Relaxed structures from a DFT study of these cases:
- a single Ru adatom on bare AlN(10-10)
- a 2-atom Ru cluster on bare AlN(10-10)
- a 3-atom Ru cluster on bare AlN(10-10)
- a 4-atom Ru cluster on bare AlN(10-10)
- a 5-atom Ru cluster on bare AlN(10-10)
- a 6-atom Ru cluster on bare AlN(10-10)

They can include metastable forms and reference structures, such as a clean host or a free molecule. Learned potentials proposed many of the starting structures, and made any amorphous part.

A slab (Al48N48Ru4), relaxed in PBEsol with the first 48 atoms held:
100
Lattice="10.556 0 0 -4.6852 8.7729 0 0 0 27.4" pbc="T T F"
N 8.3 0.931 2
N 0.482 2.393 2
N 3.22 3.856 2
N 5.958 5.318 2
N -1.861 6.78 2
N 0.877 8.242 2
Al 1.306 0.851 2.201
Al 4.044 2.313 2.201
Al 6.782 3.775 2.201
Al -1.037 5.237 2.201
Al 1.701 6.699 2.201
Al 4.439 8.161 2.201
Al 6.656 0.716 2.763
N 3.024 0.928 2.84
Al -1.162 2.178 2.763
N 5.762 2.39 2.84
Al 1.576 3.64 2.763
N -2.057 3.853 2.84
Al 4.313 5.102 2.763
N 0.681 5.315 2.84
Al -3.505 6.564 2.763
N 3.419 6.777 2.84
Al -0.767 8.026 2.763
N -4.399 8.239 2.84
N 6.92 0.221 4.64
N -0.898 1.683 4.64
N 1.84 3.146 4.64
N 4.577 4.608 4.64
N -3.241 6.07 4.64
N -0.503 7.532 4.64
Al -0.01 0.019 4.68
Al 2.728 1.482 4.68
Al 5.466 2.944 4.68
Al -2.352 4.406 4.68
Al 0.386 5.868 4.68
Al 3.124 7.33 4.68
Al 5.277 0.003 5.512
N 1.644 0.218 5.535
Al 8.015 1.465 5.512
N 4.381 1.681 5.535
Al 0.197 2.927 5.512
N 7.119 3.143 5.535
Al 2.935 4.389 5.512
N -0.699 4.605 5.535
Al 5.672 5.852 5.512
N 2.039 6.067 5.535
Al -2.146 7.314 5.512
N 4.776 7.529 5.535
N 8.283 0.947 7.323
N 0.479 2.417 7.323
Al 6.835 3.667 7.333
N 3.217 3.885 7.342
Al -0.977 5.133 7.333
N 5.949 5.34 7.321
N -1.875 6.799 7.321
N 0.854 8.26 7.342
Al 1.373 0.736 7.351
Al 4.107 2.199 7.352
Al 1.761 6.583 7.352
Al 4.497 8.042 7.351
Al 6.644 0.74 8.205
N 3.015 0.96 8.237
Al -1.169 2.193 8.183
N 5.76 2.421 8.241
Al 1.562 3.663 8.206
N -2.063 3.865 8.2
Al 4.318 5.15 8.224
N 0.656 5.332 8.243
Al -3.53 6.61 8.208
N 3.397 6.802 8.237
Al -0.809 8.049 8.224
N -4.416 8.271 8.21
N 6.929 0.188 10.046
N -0.874 1.641 9.984
N 1.863 3.12 10.047
Al -2.358 4.421 9.97
N -3.235 6.061 9.986
Al 2.756 1.429 10.114
Al 5.433 2.911 10.071
N 4.616 4.609 10.062
Al 0.43 5.876 10.073
Al 3.154 7.277 10.114
N -0.525 7.5 10.063
Al -4.659 8.727 10.079
Al 5.207 0.1 10.683
Al 2.893 4.503 10.683
Al 8.05 1.446 10.79
Al 0.196 2.885 10.798
N 7.164 3.075 10.817
N -0.668 4.527 10.823
N 1.637 0.227 10.883
N 4.404 1.666 10.913
N 2.039 6.042 10.912
Al 5.681 5.954 10.94
Al -2.236 7.369 10.936
N 4.776 7.537 10.884
Ru 7.368 3.569 12.712
Ru -1.245 4.63 12.695
Ru 6.33 5.482 13.357
Ru -2.267 6.545 13.354

A slab (Al48N48Ru4), relaxed in rev-vdW-DF2 with the first 48 atoms held:
100
Lattice="10.556 0 0 -4.6852 8.7729 0 0 0 27.4" pbc="T T F"
N 8.3 0.931 2
N 0.482 2.393 2
N 3.22 3.856 2
N 5.958 5.318 2
N -1.861 6.78 2
N 0.877 8.242 2
Al 1.306 0.851 2.201
Al 4.044 2.313 2.201
Al 6.782 3.775 2.201
Al -1.037 5.237 2.201
Al 1.701 6.699 2.201
Al 4.439 8.161 2.201
Al 6.656 0.716 2.763
N 3.024 0.928 2.84
Al -1.162 2.178 2.763
N 5.762 2.39 2.84
Al 1.576 3.64 2.763
N -2.057 3.853 2.84
Al 4.313 5.102 2.763
N 0.681 5.315 2.84
Al -3.505 6.564 2.763
N 3.419 6.777 2.84
Al -0.767 8.026 2.763
N -4.399 8.239 2.84
N 6.92 0.221 4.64
N -0.898 1.683 4.64
N 1.84 3.146 4.64
N 4.577 4.608 4.64
N -3.241 6.07 4.64
N -0.503 7.532 4.64
Al -0.01 0.019 4.68
Al 2.728 1.482 4.68
Al 5.466 2.944 4.68
Al -2.352 4.406 4.68
Al 0.386 5.868 4.68
Al 3.124 7.33 4.68
Al 5.277 0.003 5.512
N 1.644 0.218 5.535
Al 8.015 1.465 5.512
N 4.381 1.681 5.535
Al 0.197 2.927 5.512
N 7.119 3.143 5.535
Al 2.935 4.389 5.512
N -0.699 4.605 5.535
Al 5.672 5.852 5.512
N 2.039 6.067 5.535
Al -2.146 7.314 5.512
N 4.776 7.529 5.535
N 8.283 0.947 7.329
N 0.479 2.417 7.328
Al 6.836 3.666 7.339
N 3.217 3.884 7.347
Al -0.976 5.132 7.339
N 5.949 5.34 7.328
N -1.874 6.8 7.328
N 0.855 8.26 7.347
Al 1.374 0.734 7.357
Al 4.107 2.198 7.359
Al 1.761 6.582 7.359
Al 4.498 8.041 7.357
Al 6.644 0.739 8.216
N 3.016 0.96 8.249
Al -1.169 2.192 8.195
Al 1.563 3.663 8.217
N -2.063 3.865 8.213
Al 4.317 5.148 8.236
Al -3.529 6.608 8.222
N 3.397 6.802 8.25
Al -0.807 8.049 8.236
N -4.416 8.27 8.222
N 5.76 2.421 8.254
N 0.656 5.332 8.256
N -0.875 1.644 10.002
Al -2.356 4.416 9.989
N -3.234 6.059 10.008
N 6.928 0.189 10.061
Al 2.757 1.431 10.132
Al 5.44 2.911 10.093
N 1.863 3.122 10.062
N 4.616 4.607 10.08
Al 0.427 5.871 10.095
Al 3.152 7.278 10.133
N -0.524 7.499 10.081
Al -4.661 8.73 10.095
Al 5.211 0.094 10.721
Al 2.896 4.497 10.721
Al 8.051 1.441 10.818
Al 0.199 2.883 10.826
N 7.169 3.076 10.849
N 1.638 0.226 10.897
N 4.406 1.664 10.933
N -0.672 4.524 10.853
N 2.039 6.039 10.932
N 4.776 7.536 10.898
Al 5.679 5.953 10.965
Al -2.233 7.369 10.961
Ru 7.364 3.56 12.77
Ru -1.231 4.628 12.754
Ru 6.321 5.497 13.401
Ru -2.259 6.567 13.397

A slab (Al48N48Ru4, net moment 2 μB), relaxed in PBEsol with the first 48 atoms held:
100
Lattice="10.556 0 0 -4.6852 8.7729 0 0 0 27.4" pbc="T T F"
N 8.3 0.931 2
N 0.482 2.393 2
N 3.22 3.856 2
N 5.958 5.318 2
N -1.861 6.78 2
N 0.877 8.242 2
Al 1.306 0.851 2.201
Al 4.044 2.313 2.201
Al 6.782 3.775 2.201
Al -1.037 5.237 2.201
Al 1.701 6.699 2.201
Al 4.439 8.161 2.201
Al 6.656 0.716 2.763
N 3.024 0.928 2.84
Al -1.162 2.178 2.763
N 5.762 2.39 2.84
Al 1.576 3.64 2.763
N -2.057 3.853 2.84
Al 4.313 5.102 2.763
N 0.681 5.315 2.84
Al -3.505 6.564 2.763
N 3.419 6.777 2.84
Al -0.767 8.026 2.763
N -4.399 8.239 2.84
N 6.92 0.221 4.64
N -0.898 1.683 4.64
N 1.84 3.146 4.64
N 4.577 4.608 4.64
N -3.241 6.07 4.64
N -0.503 7.532 4.64
Al -0.01 0.019 4.68
Al 2.728 1.482 4.68
Al 5.466 2.944 4.68
Al -2.352 4.406 4.68
Al 0.386 5.868 4.68
Al 3.124 7.33 4.68
Al 5.277 0.003 5.512
N 1.644 0.218 5.535
Al 8.015 1.465 5.512
N 4.381 1.681 5.535
Al 0.197 2.927 5.512
N 7.119 3.143 5.535
Al 2.935 4.389 5.512
N -0.699 4.605 5.535
Al 5.672 5.852 5.512
N 2.039 6.067 5.535
Al -2.146 7.314 5.512
N 4.776 7.529 5.535
N 8.296 0.958 7.328
N 0.483 2.418 7.339
N 3.202 3.868 7.297
N 5.961 5.34 7.294
Al 1.745 6.582 7.332
N -1.883 6.798 7.342
Al 4.511 8.059 7.335
N 0.855 8.258 7.326
Al 1.369 0.727 7.375
Al 4.102 2.202 7.354
Al 6.841 3.663 7.353
Al -0.971 5.121 7.369
Al 4.297 5.142 8.136
Al 6.636 0.747 8.168
Al -1.165 2.206 8.204
N 5.754 2.399 8.246
Al 1.584 3.683 8.223
Al 7.009 6.579 8.229
N 3.398 6.814 8.169
Al -0.788 8.046 8.209
N 3.023 0.954 8.27
N 8.482 3.869 8.255
N 0.679 5.353 8.267
N 6.124 8.259 8.273
N 4.596 4.603 9.841
N 6.922 0.194 9.999
N 1.868 3.151 10.044
N 7.296 6.049 10.049
Al 3.141 7.281 9.969
Al 2.706 1.454 10.129
N -0.87 1.643 10.055
Al 5.454 2.966 10.082
Al -2.317 4.404 10.11
N -0.481 7.5 10.064
Al 0.446 5.82 10.157
Al 5.867 8.711 10.165
Al 5.237 0.084 10.724
Al 7.983 1.516 10.701
Al 0.161 3.043 10.695
Al -2.22 7.404 10.704
N 1.645 0.191 10.925
N 7.163 3.095 10.942
Al 3.045 4.415 10.912
N -0.682 4.589 10.916
Al 5.6 5.775 10.948
N 4.383 1.65 11.004
N 2.112 6.086 10.958
N 4.704 7.482 10.963
Ru 3.669 6.344 12.459
Ru 4.217 3.033 12.578
Ru 6.193 4.007 12.597
Ru 4.874 5.4 13.961

A slab (Al48N48Ru4, net moment 6 μB), relaxed in rev-vdW-DF2 with the first 48 atoms held:
100
Lattice="10.556 0 0 -4.6852 8.7729 0 0 0 27.4" pbc="T T F"
N 8.3 0.931 2
N 0.482 2.393 2
N 3.22 3.856 2
N 5.958 5.318 2
N -1.861 6.78 2
N 0.877 8.242 2
Al 1.306 0.851 2.201
Al 4.044 2.313 2.201
Al 6.782 3.775 2.201
Al -1.037 5.237 2.201
Al 1.701 6.699 2.201
Al 4.439 8.161 2.201
Al 6.656 0.716 2.763
N 3.024 0.928 2.84
Al -1.162 2.178 2.763
N 5.762 2.39 2.84
Al 1.576 3.64 2.763
N -2.057 3.853 2.84
Al 4.313 5.102 2.763
N 0.681 5.315 2.84
Al -3.505 6.564 2.763
N 3.419 6.777 2.84
Al -0.767 8.026 2.763
N -4.399 8.239 2.84
N 6.92 0.221 4.64
N -0.898 1.683 4.64
N 1.84 3.146 4.64
N 4.577 4.608 4.64
N -3.241 6.07 4.64
N -0.503 7.532 4.64
Al -0.01 0.019 4.68
Al 2.728 1.482 4.68
Al 5.466 2.944 4.68
Al -2.352 4.406 4.68
Al 0.386 5.868 4.68
Al 3.124 7.33 4.68
Al 5.277 0.003 5.512
N 1.644 0.218 5.535
Al 8.015 1.465 5.512
N 4.381 1.681 5.535
Al 0.197 2.927 5.512
N 7.119 3.143 5.535
Al 2.935 4.389 5.512
N -0.699 4.605 5.535
Al 5.672 5.852 5.512
N 2.039 6.067 5.535
Al -2.146 7.314 5.512
N 4.776 7.529 5.535
N 8.297 0.955 7.334
N 0.477 2.417 7.344
N 3.2 3.868 7.302
N 5.958 5.342 7.302
Al 1.752 6.581 7.349
N -1.877 6.797 7.344
Al 4.509 8.054 7.349
N 0.859 8.258 7.334
Al 1.368 0.729 7.376
Al 4.105 2.199 7.357
Al 6.842 3.662 7.357
Al -0.97 5.118 7.377
Al 4.288 5.149 8.144
Al 6.646 0.734 8.19
Al -1.168 2.199 8.219
N 5.762 2.39 8.248
Al 1.576 3.682 8.226
Al 7.016 6.588 8.225
N 3.394 6.823 8.209
Al -0.782 8.043 8.218
N 3.024 0.949 8.271
N 8.481 3.864 8.272
N 0.676 5.353 8.282
N 6.128 8.265 8.281
N 4.591 4.58 9.845
N 1.854 3.133 10.045
N 7.319 6.051 10.044
N 6.927 0.211 10.051
Al 2.706 1.451 10.128
N 9.662 1.647 10.088
Al 5.459 2.957 10.072
Al -2.315 4.406 10.131
Al 3.15 7.282 10.055
N -0.476 7.505 10.087
Al 0.459 5.824 10.191
Al 5.856 8.708 10.189
Al 0.157 3.035 10.732
Al -2.214 7.408 10.731
Al 5.232 0.097 10.753
Al 7.958 1.561 10.754
N 1.646 0.195 10.938
Al 3.015 4.407 10.881
N -0.68 4.588 10.94
Al 5.616 5.795 10.875
N 4.381 1.672 10.991
N 7.121 3.143 10.999
N 2.13 6.058 10.972
N 4.735 7.449 10.967
Ru 3.838 6.011 12.637
Ru 4.136 3.042 12.668
Ru 6.101 4.115 12.679
Ru 4.411 4.838 14.481

A slab (Al48N48Ru5), relaxed in r2SCAN+rVV10 with the first 48 atoms held:
101
Lattice="10.556 0 0 -4.6852 8.7729 0 0 0 27.4" pbc="T T F"
N 8.3 0.931 2
N 0.482 2.393 2
N 3.22 3.856 2
N 5.958 5.318 2
N -1.861 6.78 2
N 0.877 8.242 2
Al 1.306 0.851 2.201
Al 4.044 2.313 2.201
Al 6.782 3.775 2.201
Al -1.037 5.237 2.201
Al 1.701 6.699 2.201
Al 4.439 8.161 2.201
Al 6.656 0.716 2.763
N 3.024 0.928 2.84
Al -1.162 2.178 2.763
N 5.762 2.39 2.84
Al 1.576 3.64 2.763
N -2.057 3.853 2.84
Al 4.313 5.102 2.763
N 0.681 5.315 2.84
Al -3.505 6.564 2.763
N 3.419 6.777 2.84
Al -0.767 8.026 2.763
N -4.399 8.239 2.84
N 6.92 0.221 4.64
N -0.898 1.683 4.64
N 1.84 3.146 4.64
N 4.577 4.608 4.64
N -3.241 6.07 4.64
N -0.503 7.532 4.64
Al -0.01 0.019 4.68
Al 2.728 1.482 4.68
Al 5.466 2.944 4.68
Al -2.352 4.406 4.68
Al 0.386 5.868 4.68
Al 3.124 7.33 4.68
Al 5.277 0.003 5.512
N 1.644 0.218 5.535
Al 8.015 1.465 5.512
N 4.381 1.681 5.535
Al 0.197 2.927 5.512
N 7.119 3.143 5.535
Al 2.935 4.389 5.512
N -0.699 4.605 5.535
Al 5.672 5.852 5.512
N 2.039 6.067 5.535
Al -2.146 7.314 5.512
N 4.776 7.529 5.535
N 8.291 0.951 7.329
Al 4.109 2.201 7.347
N 0.472 2.411 7.323
Al 6.838 3.659 7.346
N 3.204 3.87 7.291
N 5.954 5.339 7.29
Al 1.759 6.588 7.349
N -1.87 6.798 7.323
Al 4.498 8.051 7.349
N 0.866 8.26 7.329
Al 1.368 0.733 7.356
Al -0.974 5.12 7.355
Al 4.282 5.16 8.123
Al 6.649 0.729 8.189
N 3.027 0.945 8.237
Al -1.171 2.2 8.188
N 5.762 2.389 8.244
Al 1.567 3.682 8.176
N 8.484 3.859 8.236
N 0.672 5.351 8.241
Al 7.022 6.595 8.176
N 3.391 6.828 8.236
Al -0.781 8.046 8.188
N 6.131 8.267 8.241
N 4.582 4.601 9.824
N 1.842 3.111 9.962
N -3.214 6.049 9.962
N 6.931 0.201 10.065
Al 2.706 1.448 10.082
N 9.658 1.655 10.051
Al 5.45 2.973 10.063
Al -2.312 4.406 10.082
Al 0.431 5.824 10.13
Al 3.162 7.258 10.134
N -0.48 7.516 10.051
Al 5.872 8.73 10.131
Al 5.214 0.118 10.703
Al 7.954 1.582 10.701
Al 0.162 3.042 10.667
Al -2.221 7.406 10.667
Al 2.986 4.378 10.769
Al 5.654 5.803 10.769
N 1.655 0.191 10.878
N -0.683 4.58 10.878
N 4.368 1.687 10.952
N 7.121 3.157 10.951
N 2.071 6.014 10.951
N 4.802 7.473 10.953
Ru 4.113 3.096 12.638
Ru 6.089 4.155 12.639
Ru 2.874 5.264 12.978
Ru 4.973 6.388 12.976
Ru 4.532 4.688 14.639

A slab (Al48N48Ru5, net moment 2 μB), relaxed in r2SCAN+rVV10 with the first 48 atoms held:
101
Lattice="10.556 0 0 -4.6852 8.7729 0 0 0 27.4" pbc="T T F"
N 8.3 0.931 2
N 0.482 2.393 2
N 3.22 3.856 2
N 5.958 5.318 2
N -1.861 6.78 2
N 0.877 8.242 2
Al 1.306 0.851 2.201
Al 4.044 2.313 2.201
Al 6.782 3.775 2.201
Al -1.037 5.237 2.201
Al 1.701 6.699 2.201
Al 4.439 8.161 2.201
Al 6.656 0.716 2.763
N 3.024 0.928 2.84
Al -1.162 2.178 2.763
N 5.762 2.39 2.84
Al 1.576 3.64 2.763
N -2.057 3.853 2.84
Al 4.313 5.102 2.763
N 0.681 5.315 2.84
Al -3.505 6.564 2.763
N 3.419 6.777 2.84
Al -0.767 8.026 2.763
N -4.399 8.239 2.84
N 6.92 0.221 4.64
N -0.898 1.683 4.64
N 1.84 3.146 4.64
N 4.577 4.608 4.64
N -3.241 6.07 4.64
N -0.503 7.532 4.64
Al -0.01 0.019 4.68
Al 2.728 1.482 4.68
Al 5.466 2.944 4.68
Al -2.352 4.406 4.68
Al 0.386 5.868 4.68
Al 3.124 7.33 4.68
Al 5.277 0.003 5.512
N 1.644 0.218 5.535
Al 8.015 1.465 5.512
N 4.381 1.681 5.535
Al 0.197 2.927 5.512
N 7.119 3.143 5.535
Al 2.935 4.389 5.512
N -0.699 4.605 5.535
Al 5.672 5.852 5.512
N 2.039 6.067 5.535
Al -2.146 7.314 5.512
N 4.776 7.529 5.535
Al 1.371 0.741 7.345
N 8.292 0.953 7.319
Al 4.102 2.197 7.345
N 0.467 2.418 7.348
Al 6.845 3.662 7.345
N 3.203 3.869 7.311
Al -0.981 5.122 7.345
N 5.955 5.339 7.311
Al 1.748 6.589 7.319
N -1.872 6.806 7.348
Al 4.505 8.061 7.319
N 0.864 8.261 7.319
Al 6.632 0.761 8.191
N 3.004 0.96 8.235
Al 9.354 2.211 8.214
N 5.749 2.413 8.196
Al 1.582 3.668 8.218
N -2.072 3.886 8.235
Al 4.306 5.116 8.165
N 0.676 5.339 8.222
Al 7.024 6.575 8.218
N 3.412 6.79 8.159
Al -0.772 8.078 8.214
N 6.14 8.257 8.222
N 4.601 4.564 9.922
Al 3.116 7.345 9.903
Al 0.054 0.044 10.031
N 6.927 0.207 9.969
Al 0.33 5.829 10.031
Al 2.763 1.445 10.116
N 9.65 1.662 10.052
Al 5.498 2.885 10.055
N 1.877 3.139 10.073
Al 8.215 4.357 10.116
N 7.3 6.035 10.073
N -0.481 7.527 10.053
Al 0.147 3.034 10.674
N 2.065 6.011 10.744
Al -2.206 7.415 10.674
N 4.808 7.476 10.743
Al 5.286 0.093 10.914
N 1.649 0.192 10.887
Al 7.936 1.508 10.914
N 4.397 1.678 10.873
N 7.113 3.128 10.873
Al 3.05 4.361 10.892
N -0.681 4.586 10.887
Al 5.632 5.74 10.892
Ru 2.276 6.442 12.588
Ru 4.334 7.542 12.588
Ru 4.232 5.257 13.223
Ru 7.996 0.63 13.354
Ru 1.299 8.327 13.354

A slab (Al48N48Ru5, net moment 2 μB), relaxed in r2SCAN+rVV10 with the first 48 atoms held:
101
Lattice="10.556 0 0 -4.6852 8.7729 0 0 0 27.4" pbc="T T F"
N 8.3 0.931 2
N 0.482 2.393 2
N 3.22 3.856 2
N 5.958 5.318 2
N -1.861 6.78 2
N 0.877 8.242 2
Al 1.306 0.851 2.201
Al 4.044 2.313 2.201
Al 6.782 3.775 2.201
Al -1.037 5.237 2.201
Al 1.701 6.699 2.201
Al 4.439 8.161 2.201
Al 6.656 0.716 2.763
N 3.024 0.928 2.84
Al -1.162 2.178 2.763
N 5.762 2.39 2.84
Al 1.576 3.64 2.763
N -2.057 3.853 2.84
Al 4.313 5.102 2.763
N 0.681 5.315 2.84
Al -3.505 6.564 2.763
N 3.419 6.777 2.84
Al -0.767 8.026 2.763
N -4.399 8.239 2.84
N 6.92 0.221 4.64
N -0.898 1.683 4.64
N 1.84 3.146 4.64
N 4.577 4.608 4.64
N -3.241 6.07 4.64
N -0.503 7.532 4.64
Al -0.01 0.019 4.68
Al 2.728 1.482 4.68
Al 5.466 2.944 4.68
Al -2.352 4.406 4.68
Al 0.386 5.868 4.68
Al 3.124 7.33 4.68
Al 5.277 0.003 5.512
N 1.644 0.218 5.535
Al 8.015 1.465 5.512
N 4.381 1.681 5.535
Al 0.197 2.927 5.512
N 7.119 3.143 5.535
Al 2.935 4.389 5.512
N -0.699 4.605 5.535
Al 5.672 5.852 5.512
N 2.039 6.067 5.535
Al -2.146 7.314 5.512
N 4.776 7.529 5.535
N 8.292 0.951 7.331
Al 4.108 2.2 7.346
N 0.472 2.41 7.321
Al 6.84 3.659 7.346
N 3.203 3.869 7.29
N 5.955 5.339 7.29
Al 1.758 6.588 7.348
N -1.869 6.798 7.322
Al 4.5 8.052 7.349
N 0.865 8.26 7.331
Al 1.369 0.733 7.356
Al -0.974 5.119 7.356
Al 4.283 5.158 8.119
Al 6.65 0.727 8.19
N 3.028 0.945 8.235
Al -1.169 2.201 8.193
N 5.763 2.388 8.241
Al 1.564 3.681 8.178
N 8.484 3.858 8.235
N 0.672 5.352 8.242
Al 7.023 6.596 8.178
N 3.392 6.827 8.236
Al -0.783 8.044 8.194
N 6.131 8.267 8.242
N 4.584 4.595 9.82
N 1.843 3.112 9.959
N -3.215 6.048 9.959
N 6.931 0.2 10.068
Al 2.707 1.447 10.082
N 9.661 1.658 10.058
Al 5.454 2.966 10.059
Al -2.311 4.405 10.082
Al 0.428 5.823 10.132
Al 3.162 7.257 10.128
N -0.484 7.515 10.058
Al 5.875 8.732 10.132
Al 5.212 0.12 10.706
Al 7.954 1.585 10.705
Al 0.17 3.041 10.691
Al -2.225 7.4 10.691
Al 2.992 4.371 10.764
Al 5.656 5.794 10.764
N 1.656 0.192 10.875
N -0.684 4.58 10.875
N 2.075 6.009 10.95
N 4.369 1.69 10.95
N 7.118 3.158 10.95
N 4.805 7.467 10.95
Ru 4.108 3.112 12.649
Ru 6.081 4.166 12.649
Ru 2.828 5.311 12.978
Ru 4.966 6.453 12.978
Ru 4.499 4.754 14.612

A slab (Al48N48Ru5, net moment 2 μB), relaxed in PBEsol with the first 48 atoms held:
101
Lattice="10.556 0 0 -4.6852 8.7729 0 0 0 27.4" pbc="T T F"
N 8.3 0.931 2
N 0.482 2.393 2
N 3.22 3.856 2
N 5.958 5.318 2
N -1.861 6.78 2
N 0.877 8.242 2
Al 1.306 0.851 2.201
Al 4.044 2.313 2.201
Al 6.782 3.775 2.201
Al -1.037 5.237 2.201
Al 1.701 6.699 2.201
Al 4.439 8.161 2.201
Al 6.656 0.716 2.763
N 3.024 0.928 2.84
Al -1.162 2.178 2.763
N 5.762 2.39 2.84
Al 1.576 3.64 2.763
N -2.057 3.853 2.84
Al 4.313 5.102 2.763
N 0.681 5.315 2.84
Al -3.505 6.564 2.763
N 3.419 6.777 2.84
Al -0.767 8.026 2.763
N -4.399 8.239 2.84
N 6.92 0.221 4.64
N -0.898 1.683 4.64
N 1.84 3.146 4.64
N 4.577 4.608 4.64
N -3.241 6.07 4.64
N -0.503 7.532 4.64
Al -0.01 0.019 4.68
Al 2.728 1.482 4.68
Al 5.466 2.944 4.68
Al -2.352 4.406 4.68
Al 0.386 5.868 4.68
Al 3.124 7.33 4.68
Al 5.277 0.003 5.512
N 1.644 0.218 5.535
Al 8.015 1.465 5.512
N 4.381 1.681 5.535
Al 0.197 2.927 5.512
N 7.119 3.143 5.535
Al 2.935 4.389 5.512
N -0.699 4.605 5.535
Al 5.672 5.852 5.512
N 2.039 6.067 5.535
Al -2.146 7.314 5.512
N 4.776 7.529 5.535
N 8.291 0.954 7.324
N 3.202 3.87 7.315
N 5.955 5.341 7.315
Al 1.747 6.588 7.324
Al 4.505 8.061 7.324
N 0.863 8.263 7.324
Al 1.371 0.74 7.351
Al 4.102 2.197 7.35
N 0.466 2.419 7.354
Al 6.845 3.662 7.35
Al -0.981 5.122 7.351
N -1.873 6.808 7.354
Al 6.633 0.759 8.204
N 3.004 0.962 8.249
Al 9.354 2.209 8.228
N 5.749 2.414 8.209
Al 1.584 3.667 8.233
N -2.074 3.888 8.249
Al 4.306 5.116 8.175
N 0.674 5.34 8.233
Al 7.024 6.572 8.233
N 3.411 6.792 8.168
Al -0.771 8.077 8.228
N 6.14 8.259 8.233
N 4.602 4.562 9.932
Al 3.117 7.342 9.919
Al 0.06 0.046 10.044
N 6.926 0.209 9.989
Al 0.325 5.825 10.044
Al 2.763 1.442 10.13
N 9.644 1.661 10.069
Al 5.499 2.881 10.068
N 1.88 3.139 10.09
Al 8.217 4.355 10.13
N 7.298 6.032 10.09
N -0.477 7.531 10.069
Al 0.146 3.035 10.689
Al -2.207 7.416 10.689
N 2.063 6.002 10.761
N 4.817 7.473 10.761
Al 5.288 0.093 10.949
N 1.647 0.198 10.92
Al 7.934 1.506 10.949
N 4.393 1.688 10.91
N 7.107 3.137 10.91
Al 3.066 4.342 10.931
N -0.685 4.59 10.92
Al 5.638 5.717 10.931
Ru 2.282 6.433 12.587
Ru 4.336 7.531 12.587
Ru 4.229 5.26 13.231
Ru 8.011 0.604 13.368
Ru 1.31 8.3 13.368

A slab (Al48N48Ru5, net moment 2 μB), relaxed in rev-vdW-DF2 with the first 48 atoms held:
101
Lattice="10.556 0 0 -4.6852 8.7729 0 0 0 27.4" pbc="T T F"
N 8.3 0.931 2
N 0.482 2.393 2
N 3.22 3.856 2
N 5.958 5.318 2
N -1.861 6.78 2
N 0.877 8.242 2
Al 1.306 0.851 2.201
Al 4.044 2.313 2.201
Al 6.782 3.775 2.201
Al -1.037 5.237 2.201
Al 1.701 6.699 2.201
Al 4.439 8.161 2.201
Al 6.656 0.716 2.763
N 3.024 0.928 2.84
Al -1.162 2.178 2.763
N 5.762 2.39 2.84
Al 1.576 3.64 2.763
N -2.057 3.853 2.84
Al 4.313 5.102 2.763
N 0.681 5.315 2.84
Al -3.505 6.564 2.763
N 3.419 6.777 2.84
Al -0.767 8.026 2.763
N -4.399 8.239 2.84
N 6.92 0.221 4.64
N -0.898 1.683 4.64
N 1.84 3.146 4.64
N 4.577 4.608 4.64
N -3.241 6.07 4.64
N -0.503 7.532 4.64
Al -0.01 0.019 4.68
Al 2.728 1.482 4.68
Al 5.466 2.944 4.68
Al -2.352 4.406 4.68
Al 0.386 5.868 4.68
Al 3.124 7.33 4.68
Al 5.277 0.003 5.512
N 1.644 0.218 5.535
Al 8.015 1.465 5.512
N 4.381 1.681 5.535
Al 0.197 2.927 5.512
N 7.119 3.143 5.535
Al 2.935 4.389 5.512
N -0.699 4.605 5.535
Al 5.672 5.852 5.512
N 2.039 6.067 5.535
Al -2.146 7.314 5.512
N 4.776 7.529 5.535
N 8.29 0.955 7.33
N 3.202 3.87 7.321
N 5.955 5.341 7.321
Al 1.748 6.588 7.33
Al 4.505 8.061 7.331
N 0.863 8.263 7.33
Al 1.371 0.74 7.358
Al 4.103 2.196 7.357
N 0.466 2.419 7.358
Al 6.846 3.661 7.357
Al -0.981 5.122 7.358
N -1.873 6.808 7.358
Al 6.634 0.757 8.219
Al 9.356 2.209 8.239
N 5.749 2.414 8.221
Al 1.583 3.666 8.243
Al 4.306 5.116 8.188
N 0.675 5.341 8.247
Al 7.025 6.573 8.243
N 3.41 6.793 8.182
Al -0.772 8.075 8.239
N 6.139 8.259 8.247
N 3.003 0.962 8.261
N -2.073 3.888 8.261
Al 3.118 7.34 9.938
N 6.927 0.207 10.01
N 4.599 4.566 9.952
Al 0.054 0.041 10.065
Al 2.761 1.443 10.149
N 9.646 1.661 10.085
Al 5.498 2.885 10.084
N 1.877 3.139 10.105
Al 8.217 4.357 10.149
Al 0.332 5.827 10.065
N 7.299 6.035 10.105
N -0.477 7.529 10.086
Al 0.148 3.029 10.727
Al -2.203 7.411 10.727
N 2.068 6.007 10.793
N 4.81 7.471 10.793
N 1.646 0.195 10.939
N 4.394 1.684 10.921
N 7.109 3.134 10.921
N -0.682 4.59 10.939
Al 5.286 0.091 10.972
Al 7.937 1.507 10.972
Al 3.059 4.346 10.95
Al 5.639 5.724 10.951
Ru 2.273 6.427 12.646
Ru 4.347 7.536 12.646
Ru 4.242 5.237 13.276
Ru 8.008 0.631 13.411
Ru 1.29 8.318 13.411
